Relaxed crystal structures

MgW2O6 (P42/mnm), relaxed in r2SCAN+rVV10:
{"group": "P4_2/mnm", "cell": {"a": 4.703, "c": 8.779}, "sites": [["Mg", "2a", 0, 0, 0], ["W", "4e", 0, 0, 0.3509], ["O", "4f", 0.2832, 0.2832, 0], ["O", "8j", 0.2806, 0.2806, 0.3222]]}

GeWO4 (C2/m), relaxed in r2SCAN+rVV10:
{"group": "C2/m", "cell": {"a": 9.264, "b": 5.653, "c": 4.648, "beta": 91.91}, "sites": [["W", "4g", 0, 0.2851, 0], ["Ge", "4i", 0.2358, 0, 0.5118], ["O", "8j", 0.1522, 0.2575, 0.3088], ["O", "4i", 0.3769, 0, 0.2257], ["O", "4i", 0.0982, 0, 0.7946]]}

Ge3W2MoO12 (C2/m), relaxed in r2SCAN+rVV10:
{"group": "C2/m", "cell": {"a": 9.254, "b": 16.956, "c": 4.645, "beta": 91.84}, "sites": [["W", "4g", 0, 0.0959, 0], ["Mo", "4g", 0, 0.2389, 0], ["W", "4g", 0, 0.4282, 0], ["Ge", "4i", 0.2359, 0, 0.5122], ["Ge", "8j", 0.2351, 0.3331, 0.5119], ["O", "8j", 0.1508, 0.0857, 0.3086], ["O", "8j", 0.1528, 0.2473, 0.3101], ["O", "8j", 0.1528, 0.4194, 0.3086], ["O", "4i", 0.376, 0, 0.2254], ["O", "8j", 0.3774, 0.3351, 0.2248], ["O", "4i", 0.0969, 0, 0.797], ["O", "8j", 0.0986, 0.3345, 0.7937]]}

AlTaWO6 (Cmmm), relaxed in r2SCAN+rVV10:
{"group": "Cmmm", "cell": {"a": 6.557, "b": 6.612, "c": 8.717}, "sites": [["Al", "2a", 0, 0, 0], ["Al", "2c", 0.5, 0, 0.5], ["W", "4k", 0, 0, 0.3588], ["Ta", "4l", 0, 0.5, 0.1711], ["O", "4g", 0.2978, 0, 0], ["O", "8o", 0.3011, 0, 0.3392], ["O", "4j", 0, 0.2326, 0.5], ["O", "8n", 0, 0.1959, 0.1671]]}

Ge2WO6 (Cmmm), relaxed in r2SCAN+rVV10:
{"group": "Cmmm", "cell": {"a": 6.411, "b": 6.599, "c": 8.484}, "sites": [["Ge", "2a", 0, 0, 0], ["Ge", "2c", 0.5, 0, 0.5], ["W", "4k", 0, 0, 0.3531], ["Ge", "4l", 0, 0.5, 0.1632], ["O", "4g", 0.3064, 0, 0], ["O", "8o", 0.3085, 0, 0.3328], ["O", "4j", 0, 0.2318, 0.5], ["O", "8n", 0, 0.1962, 0.1657]]}

CrW6Mo7Te28 (P-6), relaxed in r2SCAN+rVV10:
{"group": "P-6", "cell": {"a": 9.387, "c": 14.163}, "sites": [["Cr", "1a", 0, 0, 0], ["W", "3j", 0.2934, 0.8566, 0], ["Mo", "3j", 0.7099, 0.1456, 0], ["Mo", "1d", "1/3", "2/3", 0.5], ["W", "3k", 0.1913, 0.2388, 0.5], ["Mo", "3k", 0.4759, 0.0952, 0.5], ["Te", "2h", "1/3", "2/3", 0.13], ["Te", "6l", 0.1887, 0.2372, 0.1226], ["Te", "6l", 0.475, 0.0956, 0.128], ["Te", "2g", 0, 0, 0.3734], ["Te", "6l", 0.2855, 0.857, 0.3734], ["Te", "6l", 0.7138, 0.1428, 0.3733]]}

WMo2Te6 (Pmn21), relaxed in r2SCAN+rVV10:
{"group": "Pmn2_1", "cell": {"a": 10.483, "b": 6.307, "c": 14.259}, "sites": [["W", "2a", 0, 0.5969, 0.5], ["Mo", "4b", 0.3347, 0.5957, 0.4996], ["W", "2a", 0, 0.0459, 0.014], ["Mo", "4b", 0.3346, 0.0447, 0.0145], ["Te", "2a", 0, 0.8528, 0.6523], ["Te", "4b", 0.3332, 0.854, 0.6513], ["Te", "2a", 0, 0.653, 0.1091], ["Te", "4b", 0.3332, 0.6505, 0.1088], ["Te", "2a", 0, 0.3031, 0.8618], ["Te", "4b", 0.3331, 0.3042, 0.8628], ["Te", "2a", 0, 0.204, 0.4049], ["Te", "4b", 0.3332, 0.2019, 0.4051]]}

WMo2Te6 (P21/m), relaxed in r2SCAN+rVV10:
{"group": "P2_1/m", "cell": {"a": 6.305, "b": 10.485, "c": 14.272, "beta": 92.23}, "sites": [["W", "2e", 0.8209, 0.25, 0.9929], ["Mo", "4f", 0.8197, 0.5846, 0.9924], ["W", "2e", 0.3221, 0.25, 0.5069], ["Mo", "4f", 0.321, 0.5846, 0.5073], ["Te", "2e", 0.0899, 0.25, 0.1453], ["Te", "4f", 0.0909, 0.5832, 0.1443], ["Te", "2e", 0.419, 0.25, 0.8981], ["Te", "4f", 0.4167, 0.5832, 0.8983], ["Te", "2e", 0.566, 0.25, 0.3548], ["Te", "4f", 0.5671, 0.5831, 0.3558], ["Te", "2e", 0.9378, 0.25, 0.6021], ["Te", "4f", 0.9355, 0.5833, 0.6018]]}
